Relaxed structures from a DFT study of F on O's site in amorphous In-Ga-Zn oxide (In:Ga:Zn = 2:3:1)

They can include metastable forms and reference structures, such as a clean host or a free molecule. Learned potentials proposed many of the starting structures, and made any amorphous part.

A periodic cell (FGa36In24O101Zn12, charge +1), relaxed in r2SCAN:
174
Lattice="12.9229 0 0 0 12.9229 0 0 0 12.9229" pbc="T T T"
Zn 12.562 3.508 0.058
O 7.403 8.427 0.133
O 3.585 2.379 0.207
Ga 2.848 4.098 0.244
Zn 6.225 4.521 0.46
O 1.135 4.659 0.462
O 1.703 7.833 0.595
Zn 1.261 11.376 0.649
O 8.629 2.729 0.673
Ga 9.508 4.328 0.795
O 8.07 5.566 0.821
Zn 10.443 11.575 0.865
Ga 12.219 8.827 1.003
O 6.312 1.144 1.069
O 10.508 9.617 1.13
O 5.704 10.995 1.138
O 11.657 2.195 1.234
O 4.536 8.403 1.201
Ga 2.905 9.114 1.171
O 3.769 12.67 1.174
O 1.131 0.296 1.273
Ga 7.082 12.309 1.293
Ga 2.719 1.196 1.426
Zn 4.758 6.606 1.545
O 3.626 5.098 1.626
O 8.881 12.819 1.59
In 1.103 6.21 1.844
In 6.391 9.13 1.839
Ga 7.326 2.413 1.91
O 12.148 7.207 1.863
O 0.21 10.206 1.879
Ga 12.531 0.82 2.057
O 6.118 3.785 2.181
O 2.547 2.577 2.643
O 9.866 4.444 2.645
O 8.145 10.019 2.597
O 2.9 10.261 2.636
O 11.4 12.347 2.554
Zn 7.864 6.112 2.735
Ga 9.666 9.068 2.718
O 6.298 7.218 2.804
Zn 11.376 3.109 2.894
O 12.79 4.55 2.873
In 4.51 11.579 2.912
In 4.181 3.773 3.208
O 6.566 12.415 3.2
In 11.162 6.081 3.292
O 9.397 7.29 3.324
O 2.092 7.171 3.436
In 9.591 0.315 3.49
Ga 12.363 10.801 3.496
O 0.193 1.753 3.597
O 7.96 1.972 3.598
Ga 1.097 3.412 3.709
O 5.722 9.889 3.946
Zn 2.269 9.132 4.008
O 10.877 9.771 3.953
O 4.222 0.34 4.215
Zn 7.418 10.881 4.193
O 10.542 2.001 4.409
In 6.176 1.101 4.484
O 2.501 4.382 4.498
O 4.729 5.883 4.515
O 7.576 5.264 4.622
In 8.99 3.504 4.672
In 5.488 7.952 4.673
O 5.428 3.063 4.76
Ga 2.915 6.249 4.788
O 0.599 9.69 4.842
O 12.393 6.355 4.899
O 12.468 12.058 4.916
O 8.84 12.011 4.974
O 10.178 5.153 5.281
Ga 5.954 4.711 5.372
O 3.546 8.343 5.372
In 12.41 1.289 5.509
O 0.118 3.511 5.581
In 8.779 6.738 5.645
O 8.731 8.81 5.655
In 3.304 0.521 5.991
In 0.379 7.759 5.996
In 10.575 9.875 5.993
O 2.758 11.07 5.955
Ga 0.94 11.388 5.961
Ga 11.879 4.964 6.136
O 1.298 0.438 6.45
O 6.767 0.587 6.406
O 2.105 6.186 6.435
O 8.142 3.271 6.631
O 6.473 7.67 6.604
O 3.286 2.547 6.834
In 1.811 4.038 6.752
Ga 3.223 9.482 6.832
Ga 8.401 12.299 6.769
O 7.006 10.919 6.919
O 5.494 4.968 7.101
O 11.817 8.673 7.121
Ga 7.575 9.148 7.111
O 9.868 11.245 7.337
O 11.689 1.149 7.458
O 10.965 3.849 7.451
O 12.725 5.947 7.468
O 1.64 8.639 7.497
Ga 7.32 1.884 7.611
O 0.007 11.101 7.559
O 8.723 6.049 7.666
Ga 9.219 4.274 7.786
Ga 5.52 11.664 7.806
O 4.104 12.878 7.807
Ga 5.561 6.559 8.024
O 4.574 10.057 7.988
O 8.731 0.767 8.052
Zn 1.95 1.189 8.327
Ga 2.298 6.741 8.283
O 3.992 7.498 8.274
O 0.875 2.814 8.356
In 4.399 3.533 8.392
O 8.797 8.977 8.442
Ga 12.189 12.56 8.369
Ga 11.975 2.755 8.549
Ga 0.056 9.471 8.486
O 2.638 4.827 8.655
O 6.267 2.677 8.851
Ga 9.818 10.593 9.115
O 6.122 12.643 9.245
Ga 12.425 6.04 9.255
F 6.44 7.805 9.289
O 0.745 0.063 9.473
O 9.018 3.775 9.542
In 8.917 7.175 9.469
Ga 9.702 0.83 9.646
O 3.371 2.016 9.626
O 5.37 5.33 9.638
O 11.417 9.687 9.599
O 10.835 12.284 9.589
O 1.046 7.002 9.699
Ga 4.385 0.426 9.755
In 4.576 9.014 9.802
O 12.401 4.34 9.939
O 1.363 9.796 9.877
O 10.958 6.835 9.985
O 8.329 11.171 10.033
O 11.113 2.005 10.066
In 1.626 3.604 10.249
In 7.077 4.057 10.27
Ga 1.575 11.542 10.442
O 3.356 11.953 10.496
Zn 10.586 3.958 10.724
Ga 7.228 12.612 10.758
O 8.415 1.121 10.919
O 7.96 5.936 10.877
Ga 11.084 8.46 10.939
O 3.571 7.639 10.999
Ga 4.371 5.975 11.094
O 5.642 10.141 11.117
O 9.272 8.523 11.156
In 12.452 0.679 11.409
O 3.13 4.66 11.435
In 1.569 8.302 11.419
O 5.359 0.386 11.484
In 7.729 9.892 11.612
O 0.683 2.407 11.7
O 6.104 3.309 11.926
O 0.497 11.832 11.865
O 12.454 8.543 12.11
Ga 7.445 6.767 12.402
In 4.422 11.44 12.353
O 7.604 11.829 12.446
O 10.831 0.016 12.504
O 10.845 4.439 12.533
O 5.6 6.149 12.538
Ga 5.277 1.814 12.592
O 2.65 10.223 12.622
Zn 9.281 1.072 12.772

A periodic cell (FGa36In24O101Zn12, charge +1), relaxed in HSE06:
174
Lattice="12.9229 0 0 0 12.9229 0 0 0 12.9229" pbc="T T T"
Zn 12.572 3.523 0.063
O 7.382 8.425 0.12
O 3.592 2.384 0.205
Ga 2.856 4.102 0.245
Zn 6.254 4.508 0.436
O 1.151 4.665 0.489
O 1.711 7.842 0.58
O 8.641 2.734 0.689
Zn 1.276 11.387 0.675
Ga 9.515 4.333 0.8
O 8.076 5.573 0.812
Zn 10.457 11.604 0.875
O 6.329 1.151 1.04
Ga 12.214 8.84 1.006
O 5.7 10.994 1.137
O 4.54 8.398 1.206
Ga 2.919 9.117 1.157
O 10.515 9.637 1.15
O 3.781 12.677 1.182
O 1.148 0.303 1.316
O 11.697 2.207 1.255
Ga 7.071 12.315 1.281
Ga 2.734 1.202 1.431
Zn 4.779 6.603 1.541
O 3.652 5.091 1.616
O 8.872 12.818 1.593
In 1.103 6.232 1.835
In 6.386 9.132 1.832
Ga 7.329 2.409 1.909
O 12.159 7.22 1.865
O 0.201 10.214 1.891
Ga 12.551 0.834 2.09
O 6.112 3.768 2.154
O 2.566 2.583 2.644
O 9.887 4.466 2.64
O 8.135 9.996 2.602
O 2.909 10.25 2.632
O 11.397 12.375 2.567
Zn 7.884 6.144 2.732
Ga 9.672 9.081 2.729
O 6.305 7.231 2.813
Zn 11.393 3.13 2.904
O 12.807 4.576 2.896
In 4.504 11.581 2.907
In 4.19 3.776 3.193
O 6.542 12.437 3.179
In 11.176 6.093 3.289
O 9.425 7.3 3.316
O 2.093 7.161 3.43
In 9.587 0.329 3.485
Ga 12.363 10.808 3.507
O 0.21 1.784 3.617
O 7.958 1.98 3.598
Ga 1.118 3.433 3.705
O 5.711 9.892 3.934
Zn 2.259 9.128 4.005
O 10.858 9.814 3.977
O 4.233 0.317 4.248
Zn 7.4 10.907 4.157
O 10.546 2.001 4.396
In 6.171 1.107 4.483
O 2.523 4.383 4.495
O 4.73 5.905 4.523
O 7.584 5.261 4.624
O 5.441 3.077 4.73
In 8.999 3.495 4.674
In 5.479 7.967 4.67
Ga 2.914 6.252 4.788
O 12.35 6.387 4.921
O 0.59 9.673 4.856
O 12.557 12.09 4.873
O 8.808 12.043 4.956
O 10.18 5.133 5.285
Ga 5.949 4.723 5.359
O 3.54 8.339 5.374
In 12.443 1.292 5.509
O 0.135 3.531 5.597
In 8.789 6.699 5.657
O 8.734 8.754 5.676
In 3.312 0.518 6.009
In 0.37 7.761 6.016
In 10.549 9.821 6.008
O 2.754 11.051 5.976
Ga 0.951 11.377 5.966
Ga 11.886 4.972 6.143
O 6.777 0.603 6.39
O 2.089 6.176 6.429
O 1.319 0.443 6.476
O 8.174 3.265 6.63
O 6.441 7.68 6.602
In 1.831 4.022 6.746
O 3.31 2.554 6.817
Ga 3.21 9.462 6.843
Ga 8.377 12.293 6.753
O 6.986 10.905 6.922
O 5.501 4.965 7.094
O 11.817 8.68 7.132
Ga 7.563 9.133 7.108
O 9.823 11.207 7.309
O 11.71 1.15 7.44
O 10.978 3.859 7.463
O 12.711 5.97 7.476
O 1.626 8.632 7.513
O 12.917 11.107 7.55
Ga 7.333 1.887 7.598
O 8.74 6.044 7.672
Ga 9.231 4.27 7.791
Ga 5.506 11.628 7.83
O 4.118 12.861 7.804
O 8.723 0.752 8.046
Ga 5.534 6.556 8.008
O 4.548 10.036 8.016
Zn 1.934 1.175 8.349
Ga 2.283 6.724 8.278
O 3.97 7.483 8.278
O 0.882 2.813 8.361
In 4.403 3.519 8.38
Ga 12.189 12.566 8.369
Ga 11.983 2.752 8.54
O 8.767 8.963 8.451
Ga 0.04 9.488 8.491
O 2.64 4.811 8.64
O 6.277 2.691 8.825
Ga 9.798 10.587 9.1
Ga 12.419 6.041 9.26
F 6.407 7.787 9.284
O 6.11 12.617 9.256
O 0.726 0.05 9.492
O 9.008 3.783 9.545
In 8.928 7.172 9.473
O 10.813 12.271 9.547
Ga 9.7 0.818 9.635
O 3.379 2.002 9.605
O 5.353 5.317 9.63
O 11.393 9.684 9.596
O 1.052 6.974 9.712
Ga 4.379 0.409 9.754
In 4.576 8.991 9.814
O 12.404 4.34 9.932
O 1.321 9.794 9.902
O 11.116 1.99 10.044
O 10.959 6.844 9.99
O 8.325 11.154 10.041
In 1.623 3.611 10.239
In 7.066 4.07 10.247
Ga 1.567 11.535 10.47
O 3.343 11.951 10.501
Zn 10.593 3.941 10.718
Ga 7.229 12.597 10.754
O 8.42 1.096 10.911
O 7.94 5.948 10.859
Ga 11.073 8.468 10.944
O 3.562 7.63 10.998
Ga 4.363 5.966 11.088
O 5.63 10.128 11.118
O 9.263 8.518 11.162
In 12.463 0.695 11.423
O 3.114 4.658 11.432
In 1.553 8.28 11.412
O 5.345 0.383 11.482
In 7.716 9.884 11.608
O 0.678 2.423 11.684
O 6.123 3.299 11.902
O 0.511 11.865 11.894
O 12.443 8.546 12.116
In 4.427 11.442 12.35
Ga 7.439 6.767 12.393
O 7.589 11.814 12.44
O 10.838 0.038 12.493
O 10.84 4.425 12.528
O 5.601 6.136 12.526
Ga 5.28 1.817 12.577
O 2.662 10.243 12.632
Zn 9.27 1.072 12.764

A periodic cell (FGa36In24O101Zn12, charge -1), relaxed in r2SCAN:
174
Lattice="12.9229 0 0 0 12.9229 0 0 0 12.9229" pbc="T T T"
Zn 6.211 4.425 0.106
Ga 2.837 4.159 0.202
O 3.421 2.39 0.291
Zn 9.793 1.313 0.37
Ga 9.266 4.502 0.377
O 1.098 4.563 0.504
O 1.803 7.748 0.606
Zn 1.23 11.322 0.605
Zn 10.353 11.478 0.825
O 8.728 2.792 0.875
O 8.61 6.142 0.924
Ga 12.185 8.796 1.003
O 6.315 1.222 1.096
O 5.73 10.995 1.12
O 11.567 2.05 1.211
Ga 2.939 9.07 1.209
Ga 7.079 12.382 1.245
O 3.853 12.76 1.176
O 1.138 0.202 1.34
O 10.492 9.556 1.258
O 4.571 8.38 1.371
Ga 2.674 1.173 1.549
Zn 4.949 6.551 1.46
O 3.556 5.204 1.589
O 8.892 12.784 1.632
In 6.518 9.112 1.678
O 0.194 10.174 1.835
Ga 7.285 2.539 1.938
In 1.146 6.171 1.877
O 12.183 7.186 1.869
O 6.114 3.959 1.974
Ga 12.52 0.73 2.087
O 2.893 10.312 2.588
O 11.354 12.288 2.55
O 6.456 7.247 2.748
O 8.153 9.966 2.697
O 2.585 2.487 2.823
Zn 11.298 3.115 2.808
Zn 8.018 6.108 2.763
O 9.823 4.442 2.876
O 12.765 4.549 2.865
Ga 9.698 9.067 2.889
In 4.543 11.561 2.923
In 4.165 3.86 3.134
In 11.154 6.046 3.239
O 6.577 12.411 3.16
In 9.57 0.266 3.548
O 0.124 1.829 3.498
Ga 12.4 10.752 3.488
O 7.908 1.983 3.603
O 1.839 7.202 3.639
O 9.473 7.329 3.591
Ga 1.083 3.448 3.737
O 5.708 9.932 3.984
Zn 2.4 9.33 4.119
O 10.835 9.915 4.1
O 4.214 0.322 4.239
Zn 7.383 10.896 4.233
O 10.53 1.933 4.416
O 2.487 4.472 4.386
O 4.759 5.865 4.368
In 6.175 1.072 4.452
O 5.42 3.069 4.641
O 7.55 5.292 4.64
In 5.604 7.941 4.57
In 8.98 3.491 4.682
O 0.554 9.626 4.723
O 12.781 12.12 4.719
Ga 2.98 6.274 4.781
O 12.121 6.26 5.022
O 8.688 12.121 5.08
Ga 5.929 4.701 5.345
O 3.659 8.216 5.284
In 12.482 1.239 5.412
O 0.11 3.45 5.579
O 9.961 5.032 5.741
In 0.505 7.681 5.656
O 2.83 10.806 5.712
In 8.722 6.756 5.752
O 8.849 8.82 5.945
Ga 1.134 11.451 5.893
In 3.457 0.961 6.001
Ga 11.778 4.848 6.24
In 10.787 9.643 6.165
O 1.446 0.471 6.36
O 2.072 6.17 6.394
O 6.229 0.593 6.489
O 8.042 3.184 6.615
O 6.503 7.727 6.579
Ga 3.381 9.351 6.78
O 3.312 2.843 6.856
In 1.631 4.104 6.925
Ga 8.615 12.078 6.923
O 5.4 5.057 7.03
O 12.023 8.34 7.093
O 7.096 10.947 7.059
O 11.682 0.836 7.298
O 1.729 8.587 7.301
Ga 7.594 9.143 7.322
O 0.087 10.919 7.357
Ga 7.2 1.782 7.548
O 10.914 3.628 7.512
O 10.113 11.116 7.471
O 12.812 5.57 7.588
Ga 9.163 4.301 7.693
Ga 5.487 11.889 7.66
O 8.581 6.095 7.78
O 3.836 12.916 7.833
O 8.688 0.705 7.945
O 4.622 10.195 7.886
Ga 5.549 6.627 7.999
O 3.955 7.621 8.139
Ga 2.275 6.794 8.212
Zn 1.888 1.067 8.321
Ga 12.102 12.227 8.252
Ga 11.845 2.354 8.393
O 0.737 2.685 8.416
Ga 0.302 9.248 8.382
In 4.419 3.713 8.518
O 2.55 4.909 8.727
O 6.248 2.686 8.805
O 8.672 9.012 8.808
F 6.292 7.989 9.202
O 5.979 12.775 9.212
Ga 12.413 6.071 9.307
O 0.668 12.809 9.348
O 11.747 9.69 9.443
Ga 9.895 10.497 9.396
O 9.075 4.051 9.532
O 0.935 7.262 9.528
O 3.279 2.092 9.62
O 5.336 5.469 9.565
Ga 9.504 0.521 9.698
In 8.742 6.985 9.719
In 4.45 9.171 9.719
O 10.926 12.214 9.677
Ga 4.262 0.486 9.754
O 1.691 9.762 9.781
O 8.398 11.645 9.884
O 10.968 1.871 9.969
O 10.922 6.957 9.995
In 1.554 3.553 10.277
O 12.56 4.536 10.266
Ga 1.562 11.492 10.388
In 7.374 3.279 10.488
Zn 10.719 3.868 10.587
O 3.288 12.033 10.565
O 8.193 1.323 10.756
Ga 11.256 8.588 10.838
Ga 7.04 12.747 10.781
O 3.593 7.691 10.933
O 5.631 10.263 11.003
Ga 4.418 6.032 11.062
O 9.78 9.635 11.148
In 12.329 0.519 11.245
O 3.104 4.753 11.421
In 1.641 8.326 11.432
In 7.729 10.013 11.438
O 5.275 0.366 11.525
O 0.562 2.24 11.637
O 5.682 3.133 11.737
O 0.46 11.731 11.811
O 7.893 4.685 11.972
O 12.543 8.546 12.121
Ga 7.669 6.726 12.218
In 4.409 11.432 12.361
O 7.552 11.898 12.387
O 10.717 12.857 12.435
O 10.828 4.225 12.466
O 5.682 6.22 12.483
O 2.674 10.177 12.646
Ga 5.077 1.724 12.716
O 7.426 8.499 12.809
Zn 12.543 3.426 12.903

A periodic cell (FGa36In24O101Zn12, charge -1), relaxed in HSE06:
174
Lattice="12.9229 0 0 0 12.9229 0 0 0 12.9229" pbc="T T T"
Zn 6.213 4.416 0.075
Ga 2.833 4.16 0.204
O 3.426 2.393 0.283
Ga 9.245 4.497 0.323
Zn 9.823 1.335 0.409
O 1.103 4.584 0.516
O 1.804 7.766 0.593
Zn 1.235 11.339 0.622
O 8.736 2.811 0.9
O 8.58 6.114 0.899
Zn 10.378 11.513 0.856
Ga 12.187 8.807 1.005
O 6.327 1.231 1.085
O 5.736 11.005 1.119
O 11.593 2.067 1.241
Ga 2.95 9.077 1.2
Ga 7.081 12.397 1.247
O 3.858 12.769 1.181
O 4.577 8.381 1.347
O 10.503 9.576 1.265
O 1.145 0.217 1.368
Zn 4.959 6.554 1.441
Ga 2.681 1.184 1.544
O 3.569 5.201 1.578
In 6.508 9.117 1.682
O 8.894 12.8 1.653
O 0.186 10.187 1.845
Ga 7.284 2.547 1.944
O 6.097 3.947 1.946
In 1.146 6.194 1.868
O 12.188 7.193 1.865
Ga 12.534 0.746 2.121
O 2.917 10.301 2.592
O 11.358 12.315 2.578
O 8.15 9.956 2.688
O 2.591 2.507 2.804
Zn 11.31 3.137 2.828
Zn 8.037 6.144 2.756
O 6.453 7.26 2.756
O 9.849 4.462 2.929
O 12.784 4.567 2.878
Ga 9.702 9.078 2.886
In 4.546 11.574 2.912
In 4.166 3.868 3.121
In 11.174 6.062 3.249
O 6.562 12.431 3.156
O 0.146 1.841 3.528
Ga 12.407 10.748 3.507
In 9.568 0.282 3.561
O 7.9 2 3.612
O 1.845 7.191 3.628
O 9.495 7.337 3.569
Ga 1.096 3.463 3.741
O 5.701 9.931 3.966
Zn 2.411 9.349 4.138
O 10.834 9.921 4.107
Zn 7.374 10.907 4.201
O 4.22 0.316 4.26
O 10.535 1.931 4.418
O 2.506 4.464 4.393
O 4.755 5.881 4.369
In 6.169 1.085 4.455
O 5.424 3.085 4.614
O 7.555 5.297 4.649
In 5.59 7.951 4.567
In 8.993 3.498 4.687
O 0.558 9.614 4.724
O 12.815 12.124 4.715
Ga 2.973 6.273 4.778
O 12.118 6.274 5.035
O 8.683 12.12 5.066
Ga 5.921 4.714 5.326
O 3.655 8.216 5.296
In 12.498 1.238 5.419
O 0.119 3.464 5.594
In 0.5 7.689 5.667
O 2.818 10.781 5.748
O 9.968 5.031 5.765
In 8.717 6.725 5.769
O 8.827 8.778 5.92
Ga 1.138 11.456 5.91
In 3.456 0.95 6.01
In 10.737 9.624 6.157
Ga 11.79 4.862 6.256
O 1.455 0.47 6.373
O 2.065 6.17 6.39
O 6.264 0.595 6.475
O 8.078 3.174 6.613
O 6.477 7.723 6.573
Ga 3.369 9.322 6.812
O 3.309 2.831 6.851
In 1.641 4.103 6.922
Ga 8.588 12.072 6.905
O 5.405 5.042 7.019
O 7.076 10.931 7.044
O 12.017 8.376 7.072
O 11.698 0.841 7.294
O 1.707 8.573 7.327
Ga 7.58 9.127 7.294
O 0.091 10.946 7.373
O 10.07 11.092 7.448
Ga 7.216 1.785 7.533
O 10.935 3.647 7.532
O 12.818 5.598 7.599
Ga 9.176 4.296 7.697
Ga 5.483 11.863 7.673
O 8.591 6.086 7.795
O 3.862 12.901 7.813
O 8.682 0.683 7.942
O 4.606 10.175 7.919
Ga 5.519 6.612 7.984
O 3.937 7.613 8.14
Ga 2.254 6.782 8.218
Zn 1.884 1.075 8.332
Ga 12.109 12.247 8.271
Ga 11.855 2.357 8.39
O 0.742 2.692 8.417
Ga 0.276 9.284 8.371
In 4.42 3.696 8.502
O 2.549 4.891 8.714
O 6.251 2.684 8.782
O 8.669 8.99 8.76
F 6.285 7.954 9.199
O 5.97 12.752 9.219
Ga 12.416 6.069 9.323
O 11.709 9.674 9.427
Ga 9.868 10.476 9.373
O 0.661 12.82 9.368
O 9.073 3.991 9.518
O 5.292 5.459 9.544
O 3.286 2.071 9.601
O 0.957 7.218 9.571
Ga 4.261 0.467 9.75
Ga 9.503 0.508 9.684
In 8.747 7.011 9.713
In 4.499 9.144 9.735
O 10.903 12.193 9.657
O 1.612 9.766 9.803
O 8.383 11.616 9.895
O 10.984 1.843 9.956
O 10.925 6.953 10.003
In 1.549 3.562 10.267
O 12.556 4.524 10.258
Ga 1.555 11.495 10.405
In 7.372 3.248 10.47
Zn 10.717 3.846 10.571
O 3.287 12.018 10.557
O 8.189 1.302 10.733
Ga 11.252 8.587 10.838
Ga 7.04 12.732 10.778
O 3.591 7.697 10.929
Ga 4.399 6.026 11.048
O 5.641 10.253 11.021
O 9.747 9.594 11.117
In 12.339 0.54 11.259
O 3.09 4.746 11.42
In 1.63 8.319 11.421
O 5.269 0.351 11.527
In 7.734 10.023 11.481
O 0.567 2.259 11.631
O 5.691 3.107 11.72
O 0.473 11.772 11.829
O 7.884 4.668 11.932
O 12.535 8.56 12.122
Ga 7.656 6.733 12.2
O 10.816 4.197 12.45
In 4.415 11.43 12.36
O 7.555 11.905 12.395
O 5.677 6.21 12.458
O 10.742 12.885 12.452
Ga 5.08 1.716 12.711
O 2.683 10.2 12.656
O 7.416 8.498 12.821
Zn 12.55 3.446 12.903
